Relaxed structures: Fd-3m ZrMo2(111) on Pmmn Ag3Sn(100)

4 cells of ZrMo2(111) on 3 of Ag3Sn(100), with [10-1] along [001]; the film is strained by −2.8% and −3.7% in the plane and +2.5% along its normal. The learned potential PET-MAD placed the film on the substrate, for up to three pairs of terminations. DFT then relaxed up to 6 Å on each side of the interface, with the rest of the substrate held and the rest of the film rigid, and the same atoms of each slab alone.

The interface (45 Ag, 48 Mo, 15 Sn and 24 Zr atoms), relaxed in r2SCAN+rVV10:
132
Lattice="5.1652 0 0 0 18.0646 0 0 0 38.4" pbc="T T F"
Sn 0.898 0.003 7.326
Sn 0.898 6.025 7.326
Sn 0.898 12.046 7.326
Ag 3.447 1.488 7.582
Ag 0.903 3.01 7.568
Ag 3.447 4.535 7.583
Ag 3.447 7.51 7.582
Ag 0.903 9.031 7.568
Ag 3.447 10.557 7.583
Ag 3.447 13.531 7.582
Ag 0.903 15.053 7.568
Ag 3.447 16.578 7.583
Ag 4.311 0.001 9.931
Ag 1.71 1.463 9.924
Sn 4.273 3.013 9.943
Ag 1.707 4.561 9.924
Ag 4.311 6.023 9.931
Ag 1.71 7.484 9.924
Sn 4.273 9.035 9.943
Ag 1.707 10.582 9.924
Ag 4.311 12.044 9.931
Ag 1.71 13.506 9.924
Sn 4.273 15.056 9.943
Ag 1.707 16.604 9.924
Sn 0.869 0 12.332
Ag 3.425 1.506 12.332
Ag 0.894 3.011 12.332
Ag 3.425 4.516 12.332
Sn 0.869 6.021 12.332
Ag 3.425 7.528 12.332
Ag 0.894 9.032 12.332
Ag 3.425 10.537 12.332
Sn 0.869 12.043 12.332
Ag 3.425 13.549 12.332
Ag 0.894 15.054 12.332
Ag 3.425 16.559 12.332
Sn 4.255 3.005 14.73
Ag 1.751 4.503 14.74
Ag 1.742 7.552 14.733
Sn 4.322 9.015 14.716
Ag 1.736 10.512 14.732
Ag 1.752 13.54 14.74
Sn 4.236 15.074 14.74
Ag 4.199 18.062 14.746
Ag 1.645 1.452 14.767
Ag 4.252 5.987 14.752
Ag 4.268 12.074 14.755
Ag 1.649 16.61 14.773
Ag 3.42 1.573 17.024
Sn 0.886 6.023 17.039
Ag 3.443 10.471 17.035
Ag 0.844 14.991 17.022
Ag 0.85 3.044 17.053
Ag 3.445 7.56 17.067
Sn 0.89 12.027 17.066
Ag 3.417 16.511 17.061
Sn 0.875 0.001 18.078
Ag 3.44 4.474 18.105
Ag 0.87 9.035 18.102
Ag 3.44 13.594 18.106
Mo 2.158 2.245 19.545
Mo 4.726 2.239 19.537
Mo 2.144 6.769 19.541
Mo 4.748 6.776 19.535
Mo 2.201 11.267 19.547
Mo 4.702 11.263 19.528
Mo 2.121 15.797 19.542
Mo 4.761 15.808 19.537
Mo 3.451 0.014 19.592
Mo 0.857 4.531 19.569
Mo 3.451 9.033 19.601
Mo 0.858 13.57 19.594
Zr 0.863 -0.001 21.244
Zr 3.446 4.508 21.189
Zr 0.865 9.032 21.2
Zr 3.446 13.543 21.191
Mo 0.863 3.01 21.82
Mo 3.447 7.523 21.832
Mo 0.863 12.038 21.816
Mo 3.445 16.551 21.82
Zr 3.447 1.507 22.338
Zr 0.864 6.021 22.342
Zr 3.446 10.536 22.337
Zr 0.863 15.049 22.337
Mo 0.864 1.51 24.062
Mo 2.158 3.766 24.059
Mo 4.737 3.767 24.058
Mo 3.447 6.02 24.057
Mo 2.154 8.282 24.064
Mo 4.742 8.283 24.064
Mo 0.865 10.542 24.058
Mo 2.158 12.798 24.056
Mo 4.736 12.799 24.057
Mo 3.447 15.053 24.053
Mo 2.154 17.314 24.062
Mo 4.74 17.313 24.064
Zr 3.447 1.51 25.756
Zr 0.865 6.026 25.756
Zr 3.447 10.542 25.756
Zr 0.865 15.058 25.756
Mo 0.866 0.005 26.321
Mo 3.448 4.521 26.321
Mo 0.866 9.037 26.321
Mo 3.448 13.553 26.321
Zr 0.867 3.016 26.88
Zr 3.45 7.533 26.88
Zr 0.867 12.049 26.88
Zr 3.45 16.565 26.88
Mo 2.161 0.755 28.553
Mo 4.745 0.757 28.556
Mo 3.453 3.015 28.553
Mo 2.163 5.273 28.556
Mo 4.744 5.272 28.553
Mo 0.871 7.531 28.553
Mo 2.161 9.788 28.553
Mo 4.745 9.789 28.556
Mo 3.453 12.047 28.553
Mo 2.163 14.305 28.556
Mo 4.744 14.304 28.553
Mo 0.871 16.563 28.553
Zr 0.877 3.012 30.21
Zr 3.46 7.528 30.21
Zr 0.877 12.044 30.21
Zr 3.46 16.561 30.21
Mo 3.46 1.505 30.742
Mo 0.878 6.021 30.742
Mo 3.46 10.537 30.742
Mo 0.878 15.053 30.742
Zr 0.875 0.01 31.226
Zr 3.457 4.526 31.226
Zr 0.875 9.043 31.226
Zr 3.457 13.559 31.226

The strained slab of Fd-3m ZrMo2(111) alone (48 Mo and 24 Zr atoms), relaxed in r2SCAN+rVV10:
72
Lattice="5.1652 0 0 0 18.0646 0 0 0 25.6" pbc="T T F"
Mo 3.532 0.015 6.964
Mo 2.135 2.105 6.951
Mo 4.647 2.325 6.968
Mo 0.95 4.532 6.964
Mo 4.718 6.621 6.951
Mo 2.064 6.841 6.968
Mo 3.532 9.048 6.964
Mo 2.135 11.137 6.951
Mo 4.647 11.358 6.968
Mo 0.95 13.564 6.964
Mo 4.718 15.654 6.951
Mo 2.064 15.874 6.968
Zr 3.439 4.492 8.517
Zr 0.857 9.008 8.517
Zr 3.439 13.524 8.517
Zr 0.857 18.04 8.517
Mo 0.858 2.992 9.174
Mo 3.441 7.508 9.174
Mo 0.858 12.024 9.174
Mo 3.441 16.541 9.174
Zr 3.44 1.48 9.672
Zr 0.858 5.996 9.672
Zr 3.44 10.512 9.672
Zr 0.858 15.028 9.672
Mo 0.857 1.478 11.393
Mo 2.15 3.747 11.392
Mo 4.723 3.742 11.393
Mo 3.44 5.995 11.393
Mo 2.141 8.259 11.393
Mo 4.733 8.263 11.392
Mo 0.857 10.511 11.393
Mo 2.15 12.779 11.392
Mo 4.723 12.775 11.393
Mo 3.44 15.027 11.393
Mo 2.141 17.291 11.393
Mo 4.733 17.295 11.392
Zr 3.438 1.486 13.097
Zr 0.855 6.002 13.097
Zr 3.438 10.518 13.097
Zr 0.855 15.034 13.097
Mo 3.439 4.497 13.663
Mo 0.856 9.013 13.663
Mo 3.439 13.529 13.663
Mo 0.856 18.046 13.663
Zr 0.858 2.993 14.22
Zr 3.44 7.509 14.22
Zr 0.858 12.025 14.22
Zr 3.44 16.541 14.22
Mo 2.152 0.732 15.894
Mo 4.736 0.733 15.898
Mo 3.444 2.991 15.894
Mo 2.153 5.249 15.898
Mo 4.734 5.248 15.894
Mo 0.861 7.507 15.894
Mo 2.152 9.764 15.894
Mo 4.736 9.766 15.898
Mo 3.444 12.023 15.894
Mo 2.153 14.282 15.898
Mo 4.734 14.28 15.894
Mo 0.861 16.539 15.894
Zr 0.868 2.989 17.551
Zr 3.45 7.505 17.551
Zr 0.868 12.021 17.551
Zr 3.45 16.537 17.551
Mo 3.451 1.481 18.083
Mo 0.868 5.997 18.083
Mo 3.451 10.514 18.083
Mo 0.868 15.03 18.083
Zr 3.448 4.503 18.567
Zr 0.865 9.019 18.567
Zr 3.448 13.535 18.567
Zr 0.865 18.051 18.567

The interface (45 Ag, 48 Mo, 15 Sn and 24 Zr atoms), relaxed in r2SCAN+rVV10:
132
Lattice="5.1652 0 0 0 18.0646 0 0 0 38.4" pbc="T T F"
Sn 0.898 0.003 7.523
Sn 0.898 6.025 7.523
Sn 0.898 12.046 7.523
Ag 3.447 1.488 7.78
Ag 0.903 3.01 7.765
Ag 3.447 4.535 7.78
Ag 3.447 7.51 7.78
Ag 0.903 9.031 7.765
Ag 3.447 10.557 7.78
Ag 3.447 13.531 7.78
Ag 0.903 15.053 7.765
Ag 3.447 16.578 7.78
Ag 4.311 0.001 10.128
Ag 1.71 1.463 10.121
Sn 4.273 3.013 10.14
Ag 1.707 4.561 10.121
Ag 4.311 6.023 10.128
Ag 1.71 7.484 10.121
Sn 4.273 9.035 10.14
Ag 1.707 10.582 10.121
Ag 4.311 12.044 10.128
Ag 1.71 13.506 10.121
Sn 4.273 15.056 10.14
Ag 1.707 16.604 10.121
Sn 0.869 0 12.529
Ag 3.425 1.506 12.529
Ag 0.894 3.011 12.529
Ag 3.425 4.516 12.529
Sn 0.869 6.021 12.529
Ag 3.425 7.528 12.529
Ag 0.894 9.032 12.529
Ag 3.425 10.537 12.529
Sn 0.869 12.043 12.529
Ag 3.425 13.549 12.529
Ag 0.894 15.054 12.529
Ag 3.425 16.559 12.529
Ag 1.751 7.461 14.842
Ag 4.282 12.047 14.833
Ag 1.667 1.469 14.896
Sn 4.227 3.012 14.853
Ag 4.293 5.982 14.875
Sn 4.295 9.044 14.889
Ag 1.742 10.595 14.879
Sn 4.233 15.081 14.864
Ag 1.678 16.578 14.906
Ag 1.672 13.569 15.054
Ag 1.735 4.475 15.225
Ag 4.2 0.018 15.54
Ag 3.456 7.577 17.207
Ag 1.041 9.041 17.221
Ag 3.553 13.34 17.23
Ag 0.502 2.734 17.335
Ag 3.391 10.544 17.31
Ag 0.589 15.141 17.337
Ag 3.073 2.113 17.408
Sn 0.841 6.298 17.365
Sn 0.817 11.79 17.389
Ag 3.2 16.005 17.442
Sn 1.341 18.06 17.409
Ag 3.715 4.792 17.463
Zr 4.178 0.045 19.347
Zr 1.668 4.434 19.476
Zr 4.428 9.029 19.52
Zr 1.767 13.611 19.498
Mo 1.814 7.529 19.709
Mo 4.372 12.06 19.725
Mo 1.634 16.596 19.744
Mo 4.251 3.016 19.8
Zr 1.645 1.5 20.42
Zr 4.294 6.019 20.424
Zr 1.803 10.561 20.416
Zr 4.304 15.086 20.397
Mo 4.259 1.512 22.086
Mo 0.403 3.771 22.118
Mo 2.984 3.768 22.116
Mo 1.714 6.037 22.09
Mo 0.463 8.287 22.098
Mo 3.034 8.279 22.081
Mo 4.348 10.555 22.102
Mo 0.45 12.812 22.088
Mo 3.043 12.81 22.088
Mo 1.72 15.08 22.095
Mo 0.395 17.326 22.073
Mo 2.974 17.326 22.075
Zr 1.702 1.514 23.779
Zr 4.301 6.034 23.773
Zr 1.738 10.551 23.768
Zr 4.3 15.07 23.767
Mo 4.296 0.013 24.353
Mo 1.718 4.53 24.373
Mo 4.303 9.044 24.368
Mo 1.718 13.557 24.366
Zr 4.301 3.024 24.939
Zr 1.718 7.54 24.939
Zr 4.301 12.056 24.939
Zr 1.718 16.573 24.939
Mo 0.433 0.756 26.611
Mo 3.018 0.766 26.611
Mo 1.716 3.021 26.609
Mo 0.436 5.283 26.611
Mo 3.015 5.272 26.611
Mo 4.299 7.538 26.609
Mo 0.433 9.788 26.611
Mo 3.018 9.799 26.611
Mo 1.716 12.054 26.609
Mo 0.436 14.315 26.611
Mo 3.015 14.304 26.611
Mo 4.299 16.57 26.609
Zr 4.307 3.019 28.285
Zr 1.725 7.535 28.285
Zr 4.307 12.051 28.285
Zr 1.725 16.567 28.285
Mo 1.727 1.511 28.838
Mo 4.31 6.028 28.838
Mo 1.727 10.544 28.838
Mo 4.31 15.06 28.838
Zr 4.307 0.004 29.414
Zr 1.725 4.52 29.414
Zr 4.307 9.037 29.414
Zr 1.725 13.553 29.414
Mo 0.282 2.057 30.993
Mo 2.929 2.504 30.995
Mo 4.554 4.457 31
Mo 2.864 6.573 30.993
Mo 0.347 7.02 30.995
Mo 1.971 8.973 31
Mo 0.282 11.089 30.993
Mo 2.929 11.536 30.995
Mo 4.554 13.489 31
Mo 2.864 15.605 30.993
Mo 0.347 16.052 30.995
Mo 1.971 18.005 31

The strained slab of Fd-3m ZrMo2(111) alone (48 Mo and 24 Zr atoms), relaxed in r2SCAN+rVV10:
72
Lattice="5.1652 0 0 0 18.0646 0 0 0 25.6" pbc="T T F"
Zr 4.289 0.007 6.953
Zr 1.706 4.523 6.953
Zr 4.289 9.039 6.953
Zr 1.706 13.555 6.953
Mo 4.288 3.016 7.415
Mo 1.706 7.532 7.415
Mo 4.288 12.048 7.415
Mo 1.706 16.564 7.415
Zr 1.706 1.507 8.038
Zr 4.288 6.023 8.038
Zr 1.706 10.539 8.038
Zr 4.288 15.055 8.038
Mo 4.288 1.502 9.672
Mo 0.416 3.769 9.666
Mo 2.994 3.768 9.667
Mo 1.706 6.018 9.672
Mo 0.411 8.284 9.667
Mo 2.999 8.285 9.666
Mo 4.288 10.534 9.672
Mo 0.416 12.802 9.666
Mo 2.994 12.8 9.667
Mo 1.706 15.05 9.672
Mo 0.411 17.316 9.667
Mo 2.999 17.318 9.666
Zr 1.705 1.508 11.349
Zr 4.288 6.024 11.349
Zr 1.705 10.541 11.349
Zr 4.288 15.057 11.349
Mo 4.289 0 11.925
Mo 1.706 4.516 11.925
Mo 4.289 9.032 11.925
Mo 1.706 13.548 11.925
Zr 4.288 3.014 12.508
Zr 1.706 7.53 12.508
Zr 4.288 12.046 12.508
Zr 1.706 16.563 12.508
Mo 0.42 0.746 14.181
Mo 3.006 0.757 14.181
Mo 1.703 3.012 14.178
Mo 0.423 5.273 14.181
Mo 3.003 5.262 14.181
Mo 4.286 7.528 14.178
Mo 0.42 9.778 14.181
Mo 3.006 9.789 14.181
Mo 1.703 12.044 14.178
Mo 0.423 14.305 14.181
Mo 3.003 14.294 14.181
Mo 4.286 16.56 14.178
Zr 4.295 3.009 15.855
Zr 1.712 7.525 15.855
Zr 4.295 12.042 15.855
Zr 1.712 16.558 15.855
Mo 1.714 1.502 16.407
Mo 4.297 6.018 16.407
Mo 1.714 10.534 16.407
Mo 4.297 15.05 16.407
Zr 1.712 4.51 16.983
Zr 4.294 9.027 16.983
Zr 1.712 13.543 16.983
Zr 4.294 18.059 16.983
Mo 0.269 2.047 18.563
Mo 2.916 2.494 18.565
Mo 4.541 4.447 18.57
Mo 2.852 6.563 18.563
Mo 0.334 7.01 18.565
Mo 1.958 8.963 18.57
Mo 0.269 11.079 18.563
Mo 2.916 11.526 18.565
Mo 4.541 13.479 18.57
Mo 2.852 15.595 18.563
Mo 0.334 16.042 18.565
Mo 1.958 17.995 18.57

The interface (45 Ag, 48 Mo, 15 Sn and 24 Zr atoms), relaxed in r2SCAN+rVV10:
132
Lattice="5.1652 0 0 0 18.0646 0 0 0 38.4" pbc="T T F"
Sn 0.898 0.003 6.987
Sn 0.898 6.025 6.987
Sn 0.898 12.046 6.987
Ag 3.447 1.488 7.244
Ag 0.903 3.01 7.229
Ag 3.447 4.535 7.245
Ag 3.447 7.51 7.244
Ag 0.903 9.031 7.229
Ag 3.447 10.557 7.245
Ag 3.447 13.531 7.244
Ag 0.903 15.053 7.229
Ag 3.447 16.578 7.245
Ag 4.311 0.001 9.592
Ag 1.71 1.463 9.585
Sn 4.273 3.013 9.604
Ag 1.707 4.561 9.585
Ag 4.311 6.023 9.592
Ag 1.71 7.484 9.585
Sn 4.273 9.035 9.604
Ag 1.707 10.582 9.585
Ag 4.311 12.044 9.592
Ag 1.71 13.506 9.585
Sn 4.273 15.056 9.604
Ag 1.707 16.604 9.585
Sn 0.869 0 11.993
Ag 3.425 1.506 11.993
Ag 0.894 3.011 11.993
Ag 3.425 4.516 11.993
Sn 0.869 6.021 11.993
Ag 3.425 7.528 11.993
Ag 0.894 9.032 11.993
Ag 3.425 10.537 11.993
Sn 0.869 12.043 11.993
Ag 3.425 13.549 11.993
Ag 0.894 15.054 11.993
Ag 3.425 16.559 11.993
Ag 4.255 0.013 14.224
Ag 1.56 7.437 14.211
Ag 2.674 2.94 14.294
Ag 0.096 4.589 14.277
Ag 0.078 10.674 14.257
Ag 2.679 12.083 14.31
Ag 0.018 13.568 14.295
Ag 1.661 16.408 14.282
Ag 4.112 6.997 14.842
Sn 2.904 9.625 15.549
Sn 5.153 2.322 15.738
Sn 4.462 15.752 15.827
Sn 2.251 0.482 16.043
Ag 2.395 5.135 15.97
Ag 2.221 14.212 15.98
Ag 0.385 8.893 16.274
Ag 3.678 11.216 17.895
Ag 3.611 2.263 18.024
Ag 1.05 3.697 18.016
Sn 1.041 6.702 17.966
Sn 1.064 12.747 17.974
Ag 1.088 15.941 17.988
Ag 3.572 8.273 18.052
Ag 3.654 17.314 18.105
Zr 3.651 14.354 18.823
Zr 1.05 0.785 18.862
Zr 3.608 5.223 18.88
Zr 1.081 9.765 18.941
Mo 2.359 2.992 20.516
Mo 4.911 2.994 20.53
Mo 1.045 5.257 20.521
Mo 2.318 7.497 20.502
Mo 4.928 7.506 20.528
Mo 3.651 9.809 20.549
Mo 2.389 12.05 20.494
Mo 4.911 12.053 20.483
Mo 1.068 14.338 20.496
Mo 2.332 16.564 20.534
Mo 4.954 16.565 20.531
Mo 3.635 0.78 20.555
Zr 1.053 0.764 22.19
Zr 3.627 5.27 22.178
Zr 1.065 9.796 22.185
Zr 3.645 14.304 22.158
Mo 1.048 3.771 22.819
Mo 3.639 8.284 22.799
Mo 1.064 12.808 22.785
Mo 3.642 17.321 22.82
Zr 3.636 2.268 23.344
Zr 1.049 6.779 23.333
Zr 3.646 11.307 23.325
Zr 1.06 15.809 23.335
Mo 2.349 0.009 25.039
Mo 4.931 0.01 25.04
Mo 1.058 2.269 25.042
Mo 2.349 4.526 25.04
Mo 4.932 4.526 25.039
Mo 3.641 6.785 25.042
Mo 2.349 9.042 25.039
Mo 4.931 9.042 25.04
Mo 1.058 11.301 25.042
Mo 2.349 13.558 25.04
Mo 4.932 13.558 25.039
Mo 3.641 15.817 25.042
Zr 3.643 2.268 26.701
Zr 1.06 6.784 26.701
Zr 3.643 11.301 26.701
Zr 1.06 15.817 26.701
Mo 1.062 0.762 27.287
Mo 3.644 5.279 27.287
Mo 1.062 9.795 27.287
Mo 3.644 14.311 27.287
Zr 1.062 3.774 27.841
Zr 3.645 8.29 27.841
Zr 1.062 12.806 27.841
Zr 3.645 17.323 27.841
Mo 2.344 1.509 29.501
Mo 4.954 1.51 29.502
Mo 3.649 3.789 29.503
Mo 2.371 6.026 29.502
Mo 4.926 6.025 29.501
Mo 1.066 8.305 29.503
Mo 2.344 10.542 29.501
Mo 4.954 10.542 29.502
Mo 3.649 12.821 29.503
Mo 2.371 15.058 29.502
Mo 4.926 15.058 29.501
Mo 1.066 17.337 29.503
Zr 1.067 3.775 31.071
Zr 3.649 8.291 31.071
Zr 1.067 12.807 31.071
Zr 3.649 17.323 31.071
Mo 3.643 2.274 31.504
Mo 1.061 6.79 31.504
Mo 3.643 11.306 31.504
Mo 1.061 15.822 31.504

The strained slab of Fd-3m ZrMo2(111) alone (48 Mo and 24 Zr atoms), relaxed in r2SCAN+rVV10:
72
Lattice="5.1652 0 0 0 18.0646 0 0 0 25.6" pbc="T T F"
Zr 1.056 0.77 6.56
Zr 3.637 5.285 6.56
Zr 1.054 9.802 6.56
Zr 3.636 14.317 6.56
Mo 3.638 0.789 8.023
Mo 2.362 3.02 8.008
Mo 4.913 3.02 8.008
Mo 1.055 5.306 8.023
Mo 2.33 7.536 8.009
Mo 4.944 7.536 8.008
Mo 3.637 9.822 8.023
Mo 2.361 12.052 8.008
Mo 4.912 12.052 8.008
Mo 1.054 14.338 8.023
Mo 2.33 16.569 8.008
Mo 4.944 16.569 8.008
Zr 1.054 0.777 9.694
Zr 3.637 5.293 9.694
Zr 1.054 9.809 9.694
Zr 3.636 14.326 9.694
Mo 1.054 3.791 10.305
Mo 3.637 8.307 10.305
Mo 1.054 12.823 10.305
Mo 3.637 17.339 10.305
Zr 3.637 2.286 10.824
Zr 1.054 6.802 10.824
Zr 3.637 11.318 10.824
Zr 1.054 15.834 10.824
Mo 2.345 0.029 12.536
Mo 4.928 0.03 12.537
Mo 1.055 2.289 12.539
Mo 2.345 4.546 12.537
Mo 4.928 4.546 12.536
Mo 3.637 6.805 12.539
Mo 2.345 9.062 12.536
Mo 4.928 9.062 12.537
Mo 1.055 11.321 12.539
Mo 2.345 13.578 12.537
Mo 4.928 13.578 12.536
Mo 3.637 15.837 12.539
Zr 3.639 2.288 14.198
Zr 1.057 6.804 14.198
Zr 3.639 11.321 14.198
Zr 1.057 15.837 14.198
Mo 1.058 0.782 14.783
Mo 3.641 5.298 14.783
Mo 1.058 9.815 14.783
Mo 3.641 14.331 14.783
Zr 1.059 3.794 15.337
Zr 3.641 8.31 15.337
Zr 1.059 12.827 15.337
Zr 3.641 17.343 15.337
Mo 2.34 1.529 16.998
Mo 4.95 1.53 16.998
Mo 3.646 3.809 17
Mo 2.368 6.046 16.998
Mo 4.923 6.045 16.998
Mo 1.063 8.325 17
Mo 2.34 10.562 16.998
Mo 4.95 10.562 16.998
Mo 3.646 12.841 17
Mo 2.368 15.078 16.998
Mo 4.923 15.078 16.998
Mo 1.063 17.357 17
Zr 1.063 3.795 18.568
Zr 3.646 8.311 18.568
Zr 1.063 12.827 18.568
Zr 3.646 17.343 18.568
Mo 3.64 2.294 19
Mo 1.057 6.81 19
Mo 3.64 11.326 19
Mo 1.057 15.842 19
